Relaxed point defects in Ta5Tm6C11 (C2/m)

Each is one defect in a periodic cell, named by the atoms that it adds and removes. Nearby atoms may have rearranged, and its site needn't be the most stable one. Unless it was free, the lattice is the bulk crystal's, which may come from another functional.

O in place of one C atom (C54OTa25Tm30), relaxed in r2SCAN:
110
Lattice="5.5905 8.2121 0.0071 11.1811 0 0.0143 22.342 0 -15.4249" pbc="T T T"
Tm 26.397 0 -14.671
Tm 32.012 1.607 -14.692
Tm 26.391 3.293 -14.686
Tm 31.981 4.919 -14.679
Tm 26.421 6.605 -14.699
C 30.32 0 -13.927
C 24.692 1.629 -13.901
C 30.295 3.279 -13.917
C 24.704 4.933 -13.924
C 30.282 6.583 -13.894
Ta 28.939 1.651 -13.314
Ta 23.346 3.27 -13.305
Ta 28.936 4.942 -13.298
Ta 34.53 6.561 -13.307
Ta 23.413 0 -13.11
C 27.563 0 -12.541
C 21.975 1.623 -12.542
C 27.558 3.289 -12.54
C 21.967 4.923 -12.547
C 27.565 6.589 -12.534
Tm 20.307 0 -11.862
Tm 25.914 1.657 -11.858
Tm 20.301 3.277 -11.884
Tm 25.892 4.935 -11.877
Tm 31.505 6.555 -11.851
C 24.221 0 -11.201
C 18.614 1.644 -11.205
C 24.205 3.294 -11.191
C 29.795 4.918 -11.184
C 24.204 6.568 -11.198
Ta 17.262 0 -10.516
Ta 22.837 1.677 -10.453
Ta 28.45 3.281 -10.508
Ta 22.859 4.932 -10.515
Ta 28.428 6.535 -10.446
C 15.886 1.641 -9.768
C 21.478 3.275 -9.76
C 27.069 4.937 -9.753
C 21.477 6.571 -9.761
C 21.472 0 -9.743
Tm 14.218 0 -9.099
Tm 19.797 1.642 -9.091
Tm 25.395 3.287 -9.09
Tm 19.805 4.925 -9.097
Tm 25.387 6.57 -9.084
C 18.125 0 -8.423
C 23.722 1.643 -8.426
C 18.126 3.285 -8.416
C 23.716 4.927 -8.409
C 18.132 6.569 -8.433
Ta 11.171 0 -7.712
Ta 16.762 1.639 -7.705
Ta 22.352 3.309 -7.698
Ta 16.762 4.903 -7.705
Ta 22.352 6.573 -7.698
C 15.398 0 -6.988
C 20.982 1.643 -6.97
C 15.397 3.285 -6.995
C 20.988 4.927 -6.987
C 15.391 6.569 -6.977
Tm 19.305 0 -6.311
Tm 13.726 1.642 -6.319
Tm 19.309 3.287 -6.306
Tm 13.718 4.925 -6.314
Tm 19.317 6.57 -6.312
C 12.051 0 -5.668
C 12.045 3.275 -5.651
C 17.637 1.641 -5.643
C 17.635 4.937 -5.643
C 23.227 6.571 -5.636
Ta 10.686 1.677 -4.957
Ta 16.276 6.535 -4.95
Ta 16.261 0 -4.894
Ta 16.255 3.281 -4.889
Ta 10.664 4.932 -4.896
C 9.302 0 -4.21
C 14.909 1.644 -4.205
C 9.318 3.294 -4.22
C 14.909 4.918 -4.213
C 20.5 6.568 -4.198
Tm 7.609 1.657 -3.553
Tm 13.216 0 -3.548
Tm 13.222 3.277 -3.526
Tm 18.812 4.935 -3.519
Tm 13.199 6.555 -3.546
C 5.96 0 -2.869
C 11.548 1.623 -2.869
C 17.146 3.289 -2.856
C 11.556 4.923 -2.864
C 17.139 6.589 -2.862
Ta 10.11 0 -2.301
Ta 4.584 1.651 -2.096
Ta 10.177 3.27 -2.105
Ta 15.768 4.942 -2.098
Ta 10.174 6.561 -2.089
C 3.204 0 -1.484
C 8.831 1.629 -1.51
C 14.409 3.279 -1.48
C 8.819 4.933 -1.487
C 14.422 6.583 -1.503
Tm 7.126 0 -0.74
Tm 12.692 1.607 -0.704
Tm 7.132 3.293 -0.725
Tm 12.723 4.919 -0.718
Tm 7.102 6.605 -0.711
O 0 0 0
C 5.591 1.648 0.007
C 11.181 3.249 0.014
C 5.591 4.963 0.007
C 11.181 6.565 0.014
